Relaxed structures: I41/amd Sn(101) on Cmcm NbB(001)

3 cells of Sn(101) on 4 of NbB(001), with [10-1] along [310]; the film is strained by −0.4% and −0.9% in the plane and +0.9% along its normal. The learned potential PET-MAD placed the film on the substrate, for up to three pairs of terminations. DFT then relaxed up to 6 Å on each side of the interface, with the rest of the substrate held and the rest of the film rigid, and the same atoms of each slab alone.

The interface (B32Nb32Sn30), relaxed in r2SCAN+rVV10:
94
Lattice="4.9383 4.3624 0 -8.2306 4.3624 0 0 0 38.4" pbc="T T F"
Nb 0.001 1.194 6.747
Nb -4.938 5.556 6.747
Nb -1.646 5.556 6.747
Nb 1.647 5.556 6.747
B -6.584 3.954 6.828
B -3.291 3.954 6.828
B 0.001 3.954 6.828
B 3.293 3.954 6.828
Nb -4.938 3.082 8.253
Nb -1.646 3.082 8.253
Nb 1.647 3.082 8.253
B -6.585 4.902 8.324
B -3.293 4.902 8.324
B -0.001 4.902 8.324
B 3.292 4.902 8.324
Nb -3.292 7.444 8.253
Nb 0 1.273 9.875
B -6.585 3.857 9.893
B -3.293 3.857 9.893
B -0.001 3.857 9.893
B 3.292 3.857 9.893
Nb -4.939 5.636 9.875
Nb -1.646 5.636 9.875
Nb 1.646 5.636 9.875
Nb -4.938 3.094 11.467
Nb -1.646 3.094 11.467
Nb 1.646 3.094 11.467
B -6.584 4.875 11.467
B -3.292 4.875 11.467
B 0 4.875 11.467
B 3.292 4.875 11.467
Nb -3.292 7.457 11.467
B -6.584 3.857 13.044
B -3.291 3.86 13.045
B 0.002 3.86 13.046
B 3.289 3.858 13.045
Nb -4.938 5.629 13.05
Nb -0.002 1.266 13.053
Nb -1.644 5.633 13.053
Nb 1.648 5.633 13.056
Nb -4.933 3.104 14.643
Nb -1.645 3.107 14.636
Nb 1.643 3.103 14.64
B -6.582 4.877 14.613
B -3.286 4.876 14.616
B 0.002 4.873 14.621
B 3.286 4.871 14.616
Nb -3.294 7.467 14.634
Nb -0.016 1.287 16.222
B -6.588 3.834 16.193
B -3.287 3.832 16.203
B 0.019 3.827 16.218
B 3.272 3.826 16.21
Nb -4.923 5.647 16.225
Nb 1.641 5.649 16.238
Nb -1.632 5.65 16.234
B -6.576 4.879 17.596
B -3.314 4.839 17.665
B 0.012 4.852 17.688
B 3.318 4.86 17.654
Nb -1.626 3.137 17.782
Nb -4.944 3.166 17.849
Nb -3.3 7.502 17.784
Nb 1.65 3.096 17.879
Sn -1.842 5.624 19.396
Sn 1.8 5.612 19.365
Sn -7.034 4.957 19.819
Sn -4.67 7.431 20.277
Sn -0.236 3.163 20.382
Sn -4.658 3.481 20.817
Sn -1.742 1.288 22.248
Sn -1.262 6.083 22.608
Sn -5.475 5.987 22.732
Sn 0.855 4 23.114
Sn -3.127 3.887 23.284
Sn -7.731 4.133 23.433
Sn -0.618 2.594 25.384
Sn -4.459 6.957 25.384
Sn -0.069 6.957 25.384
Sn -6.654 5.017 26.091
Sn -2.265 5.017 26.091
Sn 2.125 5.017 26.091
Sn -3.897 3.574 28.212
Sn 0.493 3.574 28.212
Sn -3.348 7.936 28.212
Sn -1.707 1.631 28.916
Sn -5.548 5.993 28.916
Sn -1.158 5.993 28.916
Sn -7.254 4.485 30.969
Sn -2.864 4.485 30.969
Sn 1.525 4.485 30.969
Sn -0.651 2.564 31.629
Sn -4.492 6.926 31.629
Sn -0.102 6.926 31.629

The strained slab of I41/amd Sn(101) alone (Sn30), relaxed in r2SCAN+rVV10:
30
Lattice="4.9383 4.3624 0 -8.2306 4.3624 0 0 0 25.6" pbc="T T F"
Sn -6.642 4.966 7.078
Sn -2.253 4.966 7.078
Sn 2.137 4.966 7.078
Sn -4.428 3.039 7.55
Sn -0.038 3.039 7.55
Sn -3.879 7.401 7.55
Sn -1.636 1.677 9.672
Sn -5.477 6.039 9.672
Sn -1.087 6.039 9.672
Sn -3.321 4.071 10.3
Sn 1.069 4.071 10.3
Sn -2.772 8.434 10.3
Sn -4.934 2.647 12.438
Sn -0.545 2.647 12.438
Sn -4.386 7.01 12.438
Sn -6.581 5.07 13.145
Sn -2.191 5.07 13.145
Sn 2.199 5.07 13.145
Sn -3.824 3.627 15.266
Sn 0.566 3.627 15.266
Sn -3.275 7.989 15.266
Sn -1.634 1.683 15.97
Sn -5.475 6.046 15.97
Sn -1.085 6.046 15.97
Sn -7.181 4.538 18.022
Sn -2.791 4.538 18.022
Sn 1.599 4.538 18.022
Sn -0.577 2.617 18.682
Sn -4.418 6.979 18.682
Sn -0.029 6.979 18.682
